Relaxed structures: Fm-3m Rb2O(111) on I4/mmm Na2HgO2(001)

3 cells of Rb2O(111) on 5 of Na2HgO2(001), with [10-1] along [1-10]; the film is strained by −0.1% and −3.9% in the plane and +3.3% along its normal. The learned potential PET-MAD placed the film on the substrate, for up to three pairs of terminations. DFT then relaxed up to 6 Å on each side of the interface, with the rest of the substrate held and the rest of the film rigid, and the same atoms of each slab alone.

The interface (15 Hg, 30 Na, 45 O and 30 Rb atoms), relaxed in r2SCAN+rVV10:
120
Lattice="3.349 3.349 0 -10.047 6.698 0 0 0 51.84" pbc="T T F"
Na -1.667 1.674 6.533
Na -5.016 5.024 6.533
Na -1.667 5.023 6.533
Na -8.365 8.373 6.533
Na -5.016 8.373 6.533
O -3.339 3.348 6.853
O 0.01 3.348 6.853
O -10.037 6.697 6.853
O -6.688 6.697 6.853
O -3.339 6.697 6.853
Hg -3.342 3.351 8.845
Hg 0.006 3.351 8.845
Hg -10.041 6.7 8.845
Hg -6.691 6.7 8.845
Hg -3.343 6.7 8.845
O -3.351 3.348 10.828
O -0.003 3.348 10.828
O 3.346 3.348 10.828
O -6.7 6.697 10.828
O -3.351 6.697 10.828
Na -1.675 1.674 11.189
Na 1.675 1.675 11.189
Na -5.024 5.024 11.189
Na -1.675 5.023 11.189
Na -5.024 8.373 11.189
Na 0 0 13.114
Na -3.349 3.349 13.114
Na 0 3.349 13.114
Na -6.698 6.698 13.114
Na -3.349 6.698 13.114
O -1.675 1.674 13.485
O 1.675 1.675 13.485
O -5.024 5.024 13.485
O -1.675 5.023 13.485
O -5.024 8.373 13.485
Hg -1.675 1.674 15.48
Hg 1.675 1.675 15.48
Hg -5.024 5.024 15.48
Hg -1.675 5.023 15.48
Hg -5.024 8.373 15.48
O -1.675 1.674 17.475
O 1.675 1.675 17.475
O -5.024 5.024 17.475
O -1.675 5.023 17.475
O -5.024 8.373 17.475
Na 0 0 17.845
Na -3.349 3.349 17.845
Na 0 3.349 17.845
Na -6.698 6.698 17.845
Na -3.349 6.698 17.845
Na -1.68 1.668 19.782
Na 1.667 1.668 19.783
Na -5.016 5.033 19.777
Na -1.67 5.027 19.778
Na -5.023 8.375 19.781
O -3.347 3.352 20.148
O -3.343 6.703 20.148
O -0.003 3.345 20.157
O 3.345 3.345 20.159
O -6.698 6.7 20.156
Hg -0.037 3.316 22.132
Hg -3.328 3.379 22.127
Hg -6.702 6.721 22.134
Hg -3.289 6.74 22.122
Hg -6.736 9.996 22.137
O -0.072 3.291 24.121
O -3.31 3.396 24.112
O -6.69 6.732 24.122
O -3.248 6.781 24.109
O -6.77 9.957 24.124
Na -1.753 1.578 24.346
Na -1.618 5.079 24.448
Na -4.922 5.165 24.375
Na -4.962 8.373 24.383
Na 1.533 1.587 24.485
Rb -1.074 2.99 26.941
Rb -5.77 3.908 26.971
Rb -6.694 8.558 26.959
O 0.767 1.174 28.044
O -0.544 5.458 28.089
O -4.909 6.672 28.091
Rb 1.47 3.746 29.013
Rb -3.13 4.704 29.015
Rb -7.476 5.952 29.017
Rb 0.662 1.141 30.997
Rb -0.52 5.544 31.004
Rb -4.925 6.714 31.001
O 1.375 3.729 32.014
O -3.091 4.845 32.014
O -7.556 5.961 32.014
Rb -1.227 2.983 33.014
Rb -5.692 4.099 33.014
Rb -6.809 8.564 33.014
Rb 1.372 3.733 35.008
Rb -3.093 4.849 35.008
Rb -7.559 5.966 35.008
O -1.23 2.985 36.014
O -5.696 4.101 36.014
O -6.812 8.566 36.014
Rb 0.633 1.122 37.014
Rb -0.483 5.587 37.014
Rb -4.948 6.704 37.014
Rb -1.233 2.989 39.008
Rb -5.698 4.105 39.008
Rb -6.814 8.571 39.008
O 0.63 1.124 40.014
O -0.486 5.589 40.014
O -4.951 6.706 40.014
Rb 1.363 3.741 41.038
Rb -3.102 4.857 41.038
Rb -7.567 5.974 41.038
Rb 0.582 1.174 43.051
Rb -0.534 5.639 43.051
Rb -5 6.756 43.051
O 1.33 3.769 44.03
O -3.135 4.885 44.03
O -7.601 6.002 44.03
Rb -1.296 3.049 45.239
Rb -5.761 4.166 45.239
Rb -6.877 8.631 45.239

The strained slab of Fm-3m Rb2O(111) alone (15 O and 30 Rb atoms), relaxed in r2SCAN+rVV10:
45
Lattice="3.349 3.349 0 -10.047 6.698 0 0 0 32" pbc="T T F"
Rb -1.156 2.92 6.874
Rb -5.625 4.033 6.872
Rb -6.739 8.502 6.874
O 0.675 1.088 8.006
O -0.444 5.551 8.005
O -4.906 6.67 8.005
Rb 1.423 3.69 8.999
Rb -3.044 4.803 8.997
Rb -7.506 5.923 8.998
Rb 0.637 1.126 10.998
Rb -0.481 5.591 10.998
Rb -4.943 6.71 10.998
O 1.372 3.741 12.009
O -3.093 4.858 12.009
O -7.558 5.974 12.009
Rb -1.229 2.995 13.009
Rb -5.695 4.112 13.009
Rb -6.811 8.577 13.009
Rb 1.37 3.746 15.003
Rb -3.096 4.862 15.003
Rb -7.561 5.979 15.003
O -1.232 2.997 16.009
O -5.698 4.114 16.009
O -6.814 8.579 16.009
Rb 0.631 1.135 17.009
Rb -0.485 5.6 17.009
Rb -4.95 6.716 17.009
Rb -1.235 3.002 19.003
Rb -5.7 4.118 19.003
Rb -6.817 8.583 19.003
O 0.628 1.137 20.009
O -0.488 5.602 20.009
O -4.954 6.718 20.009
Rb 1.361 3.754 21.033
Rb -3.104 4.87 21.033
Rb -7.57 5.986 21.033
Rb 0.58 1.187 23.046
Rb -0.536 5.652 23.046
Rb -5.002 6.768 23.046
O 1.328 3.782 24.025
O -3.137 4.898 24.025
O -7.603 6.014 24.025
Rb -1.298 3.062 25.234
Rb -5.763 4.178 25.234
Rb -6.88 8.644 25.234
